Relaxed structures from a DFT study of an adlayer of atomic N on Si-terminated TiSi(210) (axes b < c < a)

They can include metastable forms and reference structures, such as a clean host or a free molecule. Learned potentials proposed many of the starting structures, and made any amorphous part.

A slab (N8Si32Ti32), relaxed in rev-vdW-DF2 with the first 36 atoms held:
72
Lattice="10.9641 0 0 -4.5495 8.8918 0 0 0 22.5" pbc="T T F"
Si -0.157 1.901 6
Si 4.657 3.206 6
Si -2.432 6.347 6
Si 2.382 7.652 6
Ti 2.087 3.151 6.142
Ti 6.984 4.295 6.142
Ti -0.188 7.597 6.142
Ti 4.709 8.741 6.142
Ti 1.447 0.019 6.636
Ti 6.344 1.162 6.636
Ti -0.828 4.465 6.636
Ti 4.069 5.608 6.636
Si 3.774 1.107 6.778
Si 8.588 2.413 6.778
Si 1.499 5.553 6.778
Si 6.313 6.859 6.778
Si 8.401 0.67 8.426
Si 2.251 1.975 8.426
Si 6.126 5.116 8.426
Si -0.024 6.421 8.426
Ti -0.319 1.92 8.568
Ti 4.578 3.064 8.568
Ti -2.594 6.366 8.568
Ti 2.303 7.51 8.568
Ti 7.73 3.234 9.062
Ti 1.663 4.377 9.062
Ti 5.455 7.68 9.062
Ti -0.612 8.823 9.062
Si 6.182 1.181 9.204
Si -0.907 4.322 9.204
Si 3.907 5.627 9.204
Si -3.182 8.768 9.204
Si -0.155 0.744 10.852
Si 3.72 3.885 10.852
Si -2.43 5.19 10.852
Si 1.445 8.331 10.852
Ti 8.246 0.658 10.977
Ti 2.14 1.875 11.029
Ti 5.964 5.093 10.979
Ti -0.135 6.3 10.987
Ti 5.361 1.998 11.462
Ti -0.731 3.15 11.48
Ti 3.051 6.451 11.464
Ti -3.015 7.595 11.453
Si 3.767 0.022 11.598
Si 7.685 3.058 11.562
Si 1.483 4.459 11.591
Si 5.41 7.477 11.6
Si 6.223 3.755 13.23
Si -1.039 7.236 13.18
Si 3.931 8.307 13.228
Si 1.229 2.719 13.253
Ti 1.292 8.307 13.41
Ti -0.176 0.596 13.607
Ti -2.465 5.021 13.584
Ti 7.897 1.795 13.814
Ti 3.582 3.868 13.878
Ti 5.659 6.184 13.929
Ti 2.967 0.846 13.989
Ti 0.592 5.378 14.098
Si -0.948 3.05 14.193
Si 3.002 6.488 14.247
Si -3.127 7.563 14.159
Si 5.478 1.755 14.338
N 1.757 3.903 14.462
N 1.367 0.247 14.836
N 9.485 1.536 14.815
N 7.324 6.059 14.806
N 1.464 6.922 14.843
N 3.907 2.229 14.891
N -0.999 4.614 14.857
N 4.177 5.427 14.893

A slab (N10Si32Ti32), relaxed in rev-vdW-DF2 with the first 36 atoms held:
74
Lattice="10.9641 0 0 -4.5495 8.8918 0 0 0 22.5" pbc="T T F"
Si -0.157 1.901 6
Si 4.657 3.206 6
Si -2.432 6.347 6
Si 2.382 7.652 6
Ti 2.087 3.151 6.142
Ti 6.984 4.295 6.142
Ti -0.188 7.597 6.142
Ti 4.709 8.741 6.142
Ti 1.447 0.019 6.636
Ti 6.344 1.162 6.636
Ti -0.828 4.465 6.636
Ti 4.069 5.608 6.636
Si 3.774 1.107 6.778
Si 8.588 2.413 6.778
Si 1.499 5.553 6.778
Si 6.313 6.859 6.778
Si 8.401 0.67 8.426
Si 2.251 1.975 8.426
Si 6.126 5.116 8.426
Si -0.024 6.421 8.426
Ti -0.319 1.92 8.568
Ti 4.578 3.064 8.568
Ti -2.594 6.366 8.568
Ti 2.303 7.51 8.568
Ti 7.73 3.234 9.062
Ti 1.663 4.377 9.062
Ti 5.455 7.68 9.062
Ti -0.612 8.823 9.062
Si 6.182 1.181 9.204
Si -0.907 4.322 9.204
Si 3.907 5.627 9.204
Si -3.182 8.768 9.204
Si -0.155 0.744 10.852
Si 3.72 3.885 10.852
Si -2.43 5.19 10.852
Si 1.445 8.331 10.852
Ti 5.957 5.119 10.928
Ti 8.243 0.689 11.012
Ti 2.147 1.891 10.966
Ti -0.15 6.306 10.992
Ti 5.314 2.005 11.427
Ti -0.633 3.157 11.414
Ti -3.018 7.617 11.446
Ti 3.077 6.447 11.459
Si 3.747 0.008 11.561
Si 1.492 4.477 11.705
Si 5.42 7.488 11.663
Si 7.709 3.044 11.765
N 2.483 5.097 13.132
Si 1.158 2.568 13.241
Si 5.784 3.988 13.167
Si -1.133 7.317 13.236
Si 3.851 8.276 13.201
Ti 10.587 0.643 13.453
N 7.519 3.473 13.579
Ti 1.237 8.482 13.564
Ti -2.593 5.233 13.721
Ti 2.853 0.853 13.858
Ti 0.438 5.432 13.968
Ti 5.498 6.331 14.146
Ti 7.977 1.66 14.159
Si 5.091 2.008 14.195
Si 2.845 6.473 14.248
Si -3.257 7.852 14.31
N 6.346 1.059 14.847
Ti 3.107 3.941 14.759
N -1.166 4.619 14.82
N 1.291 6.94 14.786
N 1.178 3.574 14.876
N 7.231 6.254 14.889
Si -0.486 3.09 14.981
N 9.711 1.609 15.05
N 3.615 2.118 15.07
N 3.991 5.637 15.224

A slab (N10Si32Ti32), relaxed in rev-vdW-DF2 with the first 36 atoms held:
74
Lattice="10.9641 0 0 -4.5495 8.8918 0 0 0 22.5" pbc="T T F"
Si -0.157 1.901 6
Si 4.657 3.206 6
Si -2.432 6.347 6
Si 2.382 7.652 6
Ti 2.087 3.151 6.142
Ti 6.984 4.295 6.142
Ti -0.188 7.597 6.142
Ti 4.709 8.741 6.142
Ti 1.447 0.019 6.636
Ti 6.344 1.162 6.636
Ti -0.828 4.465 6.636
Ti 4.069 5.608 6.636
Si 3.774 1.107 6.778
Si 8.588 2.413 6.778
Si 1.499 5.553 6.778
Si 6.313 6.859 6.778
Si 8.401 0.67 8.426
Si 2.251 1.975 8.426
Si 6.126 5.116 8.426
Si -0.024 6.421 8.426
Ti -0.319 1.92 8.568
Ti 4.578 3.064 8.568
Ti -2.594 6.366 8.568
Ti 2.303 7.51 8.568
Ti 7.73 3.234 9.062
Ti 1.663 4.377 9.062
Ti 5.455 7.68 9.062
Ti -0.612 8.823 9.062
Si 6.182 1.181 9.204
Si -0.907 4.322 9.204
Si 3.907 5.627 9.204
Si -3.182 8.768 9.204
Si -0.155 0.744 10.852
Si 3.72 3.885 10.852
Si -2.43 5.19 10.852
Si 1.445 8.331 10.852
Ti 8.244 0.66 10.996
Ti 2.141 1.907 11.006
Ti 5.963 5.092 10.994
Ti -0.194 6.336 10.951
Ti -0.707 3.156 11.402
Ti 3.055 6.453 11.431
Ti -3.033 7.607 11.445
Ti 5.367 2.008 11.472
Si 3.743 0.043 11.586
Si 1.416 4.479 11.64
Si 5.394 7.482 11.611
Si 7.74 3.05 11.651
N 2.271 5.247 13.028
Si 1.092 2.662 13.194
Si 6.216 3.83 13.244
Si -1.087 7.267 13.202
Si 3.874 8.247 13.227
Ti 10.66 0.591 13.608
Ti 3.688 3.907 13.649
Ti -2.557 5.118 13.641
Ti 1.256 8.397 13.592
Ti 2.843 0.915 13.935
Ti 7.919 1.778 13.99
Ti 5.573 6.196 13.956
Si 5.261 1.885 14.15
Ti 0.383 5.396 14.099
Si -3.204 7.614 14.133
Si 2.84 6.37 14.289
N 1.032 3.511 14.741
N 1.259 0.301 14.8
N 6.494 0.91 14.849
N 3.75 2.342 14.812
N 9.607 1.667 14.937
N 4.1 5.434 14.907
N 7.241 6.159 14.851
N 1.329 6.873 14.885
N -1.29 4.631 14.971
Si -0.585 3.131 15.125

A slab (N10Si32Ti32), relaxed in rev-vdW-DF2 with the first 36 atoms held:
74
Lattice="10.9641 0 0 -4.5495 8.8918 0 0 0 22.5" pbc="T T F"
Si -0.157 1.901 6
Si 4.657 3.206 6
Si -2.432 6.347 6
Si 2.382 7.652 6
Ti 2.087 3.151 6.142
Ti 6.984 4.295 6.142
Ti -0.188 7.597 6.142
Ti 4.709 8.741 6.142
Ti 1.447 0.019 6.636
Ti 6.344 1.162 6.636
Ti -0.828 4.465 6.636
Ti 4.069 5.608 6.636
Si 3.774 1.107 6.778
Si 8.588 2.413 6.778
Si 1.499 5.553 6.778
Si 6.313 6.859 6.778
Si 8.401 0.67 8.426
Si 2.251 1.975 8.426
Si 6.126 5.116 8.426
Si -0.024 6.421 8.426
Ti -0.319 1.92 8.568
Ti 4.578 3.064 8.568
Ti -2.594 6.366 8.568
Ti 2.303 7.51 8.568
Ti 7.73 3.234 9.062
Ti 1.663 4.377 9.062
Ti 5.455 7.68 9.062
Ti -0.612 8.823 9.062
Si 6.182 1.181 9.204
Si -0.907 4.322 9.204
Si 3.907 5.627 9.204
Si -3.182 8.768 9.204
Si -0.155 0.744 10.852
Si 3.72 3.885 10.852
Si -2.43 5.19 10.852
Si 1.445 8.331 10.852
Ti 5.993 5.125 10.943
Ti 8.224 0.687 11.035
Ti 2.168 1.859 10.951
Ti -0.15 6.329 10.956
Ti 5.278 1.963 11.459
Ti 3.025 6.42 11.484
Ti -3.017 7.591 11.459
Si 7.561 3.071 11.605
Si 1.463 4.402 11.596
Si 5.403 7.492 11.637
Si -0.818 8.883 11.636
Ti -0.836 3.216 11.741
Si 5.334 4.011 13.044
N 2.428 5.103 13.082
Si 1.288 2.561 13.184
Si 3.879 8.249 13.209
Si -0.994 7.244 13.328
Ti 1.297 8.553 13.41
Ti -0.255 0.527 13.556
Ti 7.87 4.759 13.613
Ti 0.388 5.223 13.69
N -1.311 4.076 13.917
Ti 2.934 0.875 14.083
Ti 7.983 1.76 14.099
Ti 5.307 6.257 14.125
Si -3.2 7.528 14.099
N 6.702 3.346 14.345
Si 2.586 6.522 14.276
Si 5.406 2.075 14.4
Si -0.442 2.846 14.705
N 1.345 0.206 14.812
N 6.455 0.77 14.833
N 1.141 3.549 14.836
Ti 3.137 4.003 14.75
N 7.093 6.131 14.806
N 9.632 1.48 15.06
N 3.871 2.231 15.146
N 3.797 5.728 15.277

A slab (N10Si32Ti32), relaxed in rev-vdW-DF2 with the first 36 atoms held:
74
Lattice="10.9641 0 0 -4.5495 8.8918 0 0 0 22.5" pbc="T T F"
Si -0.157 1.901 6
Si 4.657 3.206 6
Si -2.432 6.347 6
Si 2.382 7.652 6
Ti 2.087 3.151 6.142
Ti 6.984 4.295 6.142
Ti -0.188 7.597 6.142
Ti 4.709 8.741 6.142
Ti 1.447 0.019 6.636
Ti 6.344 1.162 6.636
Ti -0.828 4.465 6.636
Ti 4.069 5.608 6.636
Si 3.774 1.107 6.778
Si 8.588 2.413 6.778
Si 1.499 5.553 6.778
Si 6.313 6.859 6.778
Si 8.401 0.67 8.426
Si 2.251 1.975 8.426
Si 6.126 5.116 8.426
Si -0.024 6.421 8.426
Ti -0.319 1.92 8.568
Ti 4.578 3.064 8.568
Ti -2.594 6.366 8.568
Ti 2.303 7.51 8.568
Ti 7.73 3.234 9.062
Ti 1.663 4.377 9.062
Ti 5.455 7.68 9.062
Ti -0.612 8.823 9.062
Si 6.182 1.181 9.204
Si -0.907 4.322 9.204
Si 3.907 5.627 9.204
Si -3.182 8.768 9.204
Si -0.155 0.744 10.852
Si 3.72 3.885 10.852
Si -2.43 5.19 10.852
Si 1.445 8.331 10.852
Ti 8.234 0.642 10.983
Ti 2.068 1.945 10.955
Ti 5.959 5.088 10.982
Ti -0.207 6.391 10.955
Ti 5.353 2.025 11.424
Ti 3.078 6.471 11.424
Ti -0.751 3.165 11.504
Ti -3.026 7.612 11.504
Si 3.667 0.105 11.636
Si 7.696 3.025 11.603
Si 1.392 4.551 11.636
Si 5.42 7.47 11.603
N 4.567 0.842 13.038
N 2.292 5.288 13.039
Si 1.172 2.718 13.203
Si 6.225 3.799 13.234
Si -1.103 7.164 13.203
Si 3.95 8.245 13.234
Ti 3.683 3.943 13.634
Ti 1.408 8.389 13.633
Ti -0.196 0.569 13.68
Ti -2.47 5.015 13.681
Ti 7.933 1.742 13.954
Ti 5.658 6.189 13.954
Ti 2.721 1.05 14.091
Ti 0.447 5.496 14.091
Si 5.21 1.95 14.298
Si -0.836 3.091 14.256
Si 2.935 6.396 14.299
Si -3.111 7.538 14.256
N 6.449 0.975 14.885
N 9.585 1.595 14.88
N 3.726 2.452 14.948
N 4.174 5.421 14.885
N 7.31 6.041 14.88
N 1.451 6.898 14.948
N 1.269 0.181 14.965
N -1.006 4.627 14.965

A slab (N12Si32Ti32), relaxed in rev-vdW-DF2 with the first 36 atoms held:
76
Lattice="10.9641 0 0 -4.5495 8.8918 0 0 0 22.5" pbc="T T F"
Si -0.157 1.901 6
Si 4.657 3.206 6
Si -2.432 6.347 6
Si 2.382 7.652 6
Ti 2.087 3.151 6.142
Ti 6.984 4.295 6.142
Ti -0.188 7.597 6.142
Ti 4.709 8.741 6.142
Ti 1.447 0.019 6.636
Ti 6.344 1.162 6.636
Ti -0.828 4.465 6.636
Ti 4.069 5.608 6.636
Si 3.774 1.107 6.778
Si 8.588 2.413 6.778
Si 1.499 5.553 6.778
Si 6.313 6.859 6.778
Si 8.401 0.67 8.426
Si 2.251 1.975 8.426
Si 6.126 5.116 8.426
Si -0.024 6.421 8.426
Ti -0.319 1.92 8.568
Ti 4.578 3.064 8.568
Ti -2.594 6.366 8.568
Ti 2.303 7.51 8.568
Ti 7.73 3.234 9.062
Ti 1.663 4.377 9.062
Ti 5.455 7.68 9.062
Ti -0.612 8.823 9.062
Si 6.182 1.181 9.204
Si -0.907 4.322 9.204
Si 3.907 5.627 9.204
Si -3.182 8.768 9.204
Si -0.155 0.744 10.852
Si 3.72 3.885 10.852
Si -2.43 5.19 10.852
Si 1.445 8.331 10.852
Ti 2.151 1.874 10.919
Ti 5.978 5.134 10.949
Ti -0.163 6.344 10.949
Ti 8.235 0.747 11.013
Ti 5.31 2.008 11.414
Ti -3.042 7.604 11.424
Ti -0.791 3.139 11.464
Ti 3.014 6.385 11.504
Si 1.406 4.407 11.622
Si 3.723 0.044 11.658
Si 7.612 3.111 11.694
Si 5.367 7.513 11.668
Si 5.322 3.99 13.036
N 2.449 5.042 12.974
Si 1.055 2.527 13.147
Si 3.612 8.224 13.083
Si -1.165 7.178 13.189
Ti 1.134 8.383 13.599
Ti 10.43 0.515 13.944
Ti 7.851 4.758 13.87
Ti 0.663 5.521 13.915
Ti 2.752 0.89 14.047
Ti 7.777 1.755 14.061
Si -3.297 7.505 14.055
Ti 5.176 6.281 14.164
Si 5.254 2.165 14.489
N 6.602 3.374 14.468
N -1.288 4.782 14.467
Ti 3.071 4.098 14.633
Si -0.624 3.263 14.718
N 1.079 3.596 14.739
N 4.331 8.052 14.715
N 1.144 0.164 14.824
N 6.248 0.818 14.829
N 6.974 6.16 14.835
N 1.514 6.941 14.836
N 9.449 1.879 15.028
N 3.67 2.217 15.089
N 3.901 5.568 15.475
Si 3.066 7.11 15.688

A slab (N12Si32Ti32), relaxed in rev-vdW-DF2 with the first 36 atoms held:
76
Lattice="10.9641 0 0 -4.5495 8.8918 0 0 0 22.5" pbc="T T F"
Si -0.157 1.901 6
Si 4.657 3.206 6
Si -2.432 6.347 6
Si 2.382 7.652 6
Ti 2.087 3.151 6.142
Ti 6.984 4.295 6.142
Ti -0.188 7.597 6.142
Ti 4.709 8.741 6.142
Ti 1.447 0.019 6.636
Ti 6.344 1.162 6.636
Ti -0.828 4.465 6.636
Ti 4.069 5.608 6.636
Si 3.774 1.107 6.778
Si 8.588 2.413 6.778
Si 1.499 5.553 6.778
Si 6.313 6.859 6.778
Si 8.401 0.67 8.426
Si 2.251 1.975 8.426
Si 6.126 5.116 8.426
Si -0.024 6.421 8.426
Ti -0.319 1.92 8.568
Ti 4.578 3.064 8.568
Ti -2.594 6.366 8.568
Ti 2.303 7.51 8.568
Ti 7.73 3.234 9.062
Ti 1.663 4.377 9.062
Ti 5.455 7.68 9.062
Ti -0.612 8.823 9.062
Si 6.182 1.181 9.204
Si -0.907 4.322 9.204
Si 3.907 5.627 9.204
Si -3.182 8.768 9.204
Si -0.155 0.744 10.852
Si 3.72 3.885 10.852
Si -2.43 5.19 10.852
Si 1.445 8.331 10.852
Ti 8.261 0.648 11.012
Ti 2.157 1.871 11.024
Ti 5.973 5.068 10.962
Ti -0.145 6.287 10.995
Ti 5.339 2.022 11.44
Ti -0.727 3.176 11.446
Ti 3.057 6.426 11.432
Ti -3.018 7.561 11.405
Si -0.8 8.819 11.603
Si 7.709 3.035 11.696
Si 1.482 4.418 11.674
Si 5.411 7.467 11.654
N 3.684 1.486 12.504
N 2.492 5.084 13.035
Si 1.048 2.643 13.271
Si 6.059 3.647 13.262
Si -1.11 7.187 13.266
Si 3.864 8.047 13.336
Ti 10.576 0.631 13.585
Ti 3.523 3.323 13.606
Ti -2.561 5.017 13.594
Ti 1.32 8.117 13.753
Si -3.516 7.367 13.918
Ti 7.654 1.673 14.036
Ti 0.461 5.302 13.958
Ti 2.637 0.695 14.058
Si -1.036 3.046 14.185
N 4.452 6.844 14.506
Si 3.025 5.856 14.567
N 9.37 1.57 14.834
N -3.599 8.852 14.753
N -1.074 4.601 14.857
N 7.291 5.971 14.863
N 1.521 6.61 14.909
N 6.289 0.611 14.981
N 6.361 3.237 15.064
Ti 5.521 5.24 15.121
N 3.663 1.793 15.156
N 3.738 4.452 15.251
Si 5.304 1.905 15.382

A slab (N14Si32Ti32), relaxed in rev-vdW-DF2 with the first 36 atoms held:
78
Lattice="10.9641 0 0 -4.5495 8.8918 0 0 0 22.5" pbc="T T F"
Si -0.157 1.901 6
Si 4.657 3.206 6
Si -2.432 6.347 6
Si 2.382 7.652 6
Ti 2.087 3.151 6.142
Ti 6.984 4.295 6.142
Ti -0.188 7.597 6.142
Ti 4.709 8.741 6.142
Ti 1.447 0.019 6.636
Ti 6.344 1.162 6.636
Ti -0.828 4.465 6.636
Ti 4.069 5.608 6.636
Si 3.774 1.107 6.778
Si 8.588 2.413 6.778
Si 1.499 5.553 6.778
Si 6.313 6.859 6.778
Si 8.401 0.67 8.426
Si 2.251 1.975 8.426
Si 6.126 5.116 8.426
Si -0.024 6.421 8.426
Ti -0.319 1.92 8.568
Ti 4.578 3.064 8.568
Ti -2.594 6.366 8.568
Ti 2.303 7.51 8.568
Ti 7.73 3.234 9.062
Ti 1.663 4.377 9.062
Ti 5.455 7.68 9.062
Ti -0.612 8.823 9.062
Si 6.182 1.181 9.204
Si -0.907 4.322 9.204
Si 3.907 5.627 9.204
Si -3.182 8.768 9.204
Si -0.155 0.744 10.852
Si 3.72 3.885 10.852
Si -2.43 5.19 10.852
Si 1.445 8.331 10.852
Ti 8.214 0.763 11.012
Ti 5.939 5.209 11.012
Ti 2.247 1.776 11.179
Ti -0.028 6.221 11.179
Ti -0.827 3.057 11.313
Ti -3.102 7.503 11.313
Ti 5.271 1.967 11.47
Ti 2.997 6.413 11.47
Si 1.44 4.183 11.586
Si -0.835 8.629 11.586
Si 7.583 3.198 11.78
Si 5.309 7.644 11.78
N 3.929 1.072 12.734
N 1.655 5.518 12.734
Si 4.997 4.005 13.101
Si 2.723 8.451 13.101
Si 0.668 2.215 13.195
Si -1.607 6.661 13.195
Si -1.269 3.505 13.832
Si -3.544 7.951 13.832
Ti 9.521 0.635 14.077
Ti 6.96 2.003 14.052
Ti 7.246 5.081 14.077
Ti 4.685 6.449 14.052
Ti 2.605 1.14 14.232
Ti 0.33 5.586 14.232
N 0.516 0.723 14.275
Ti 2.646 4.2 14.273
N -1.758 5.168 14.275
Ti 0.371 8.646 14.273
N 0.515 3.595 14.393
N -1.759 8.041 14.393
N 8.791 2.27 14.685
N 5.998 3.688 14.71
N 6.516 6.716 14.685
N 3.724 8.134 14.71
N 3.284 2.61 15.215
N 1.009 7.056 15.215
N 5.696 1.14 15.294
N 3.421 5.586 15.294
Si 4.933 2.647 15.749
Si 2.658 7.093 15.749

A slab (N14Si32Ti32), relaxed in rev-vdW-DF2 with the first 36 atoms held:
78
Lattice="10.9641 0 0 -4.5495 8.8918 0 0 0 22.5" pbc="T T F"
Si -0.157 1.901 6
Si 4.657 3.206 6
Si -2.432 6.347 6
Si 2.382 7.652 6
Ti 2.087 3.151 6.142
Ti 6.984 4.295 6.142
Ti -0.188 7.597 6.142
Ti 4.709 8.741 6.142
Ti 1.447 0.019 6.636
Ti 6.344 1.162 6.636
Ti -0.828 4.465 6.636
Ti 4.069 5.608 6.636
Si 3.774 1.107 6.778
Si 8.588 2.413 6.778
Si 1.499 5.553 6.778
Si 6.313 6.859 6.778
Si 8.401 0.67 8.426
Si 2.251 1.975 8.426
Si 6.126 5.116 8.426
Si -0.024 6.421 8.426
Ti -0.319 1.92 8.568
Ti 4.578 3.064 8.568
Ti -2.594 6.366 8.568
Ti 2.303 7.51 8.568
Ti 7.73 3.234 9.062
Ti 1.663 4.377 9.062
Ti 5.455 7.68 9.062
Ti -0.612 8.823 9.062
Si 6.182 1.181 9.204
Si -0.907 4.322 9.204
Si 3.907 5.627 9.204
Si -3.182 8.768 9.204
Si -0.155 0.744 10.852
Si 3.72 3.885 10.852
Si -2.43 5.19 10.852
Si 1.445 8.331 10.852
Ti 8.214 0.764 11.01
Ti 5.94 5.207 11.012
Ti 2.247 1.776 11.177
Ti -0.028 6.222 11.183
Ti -0.828 3.056 11.311
Ti -3.101 7.504 11.313
Ti 5.273 1.969 11.466
Ti 2.997 6.412 11.473
Si 1.439 4.182 11.586
Si -0.834 8.633 11.587
Si 7.585 3.196 11.783
Si 5.309 7.644 11.777
N 3.931 1.078 12.735
N 1.653 5.516 12.734
Si 4.986 4.017 13.093
Si 2.728 8.444 13.101
Si 0.667 2.215 13.194
Si -1.609 6.658 13.194
Si -1.271 3.504 13.828
Si -3.545 7.949 13.832
Ti 6.973 1.987 14.049
Ti 9.526 0.636 14.072
Ti 7.239 5.078 14.079
Ti 4.676 6.464 14.054
Ti 2.604 1.139 14.229
Ti 0.327 5.583 14.235
N 0.52 0.72 14.275
Ti 2.647 4.215 14.271
N -1.766 5.167 14.276
Ti 0.363 8.63 14.269
N 0.514 3.592 14.39
N -1.758 8.04 14.393
N 8.793 2.27 14.685
N 5.991 3.676 14.708
N 6.515 6.714 14.684
N 3.726 8.145 14.71
N 3.265 2.609 15.238
N 1.017 7.056 15.198
N 5.698 1.127 15.305
N 3.417 5.598 15.285
Si 4.921 2.622 15.681
Si 2.66 7.112 15.787
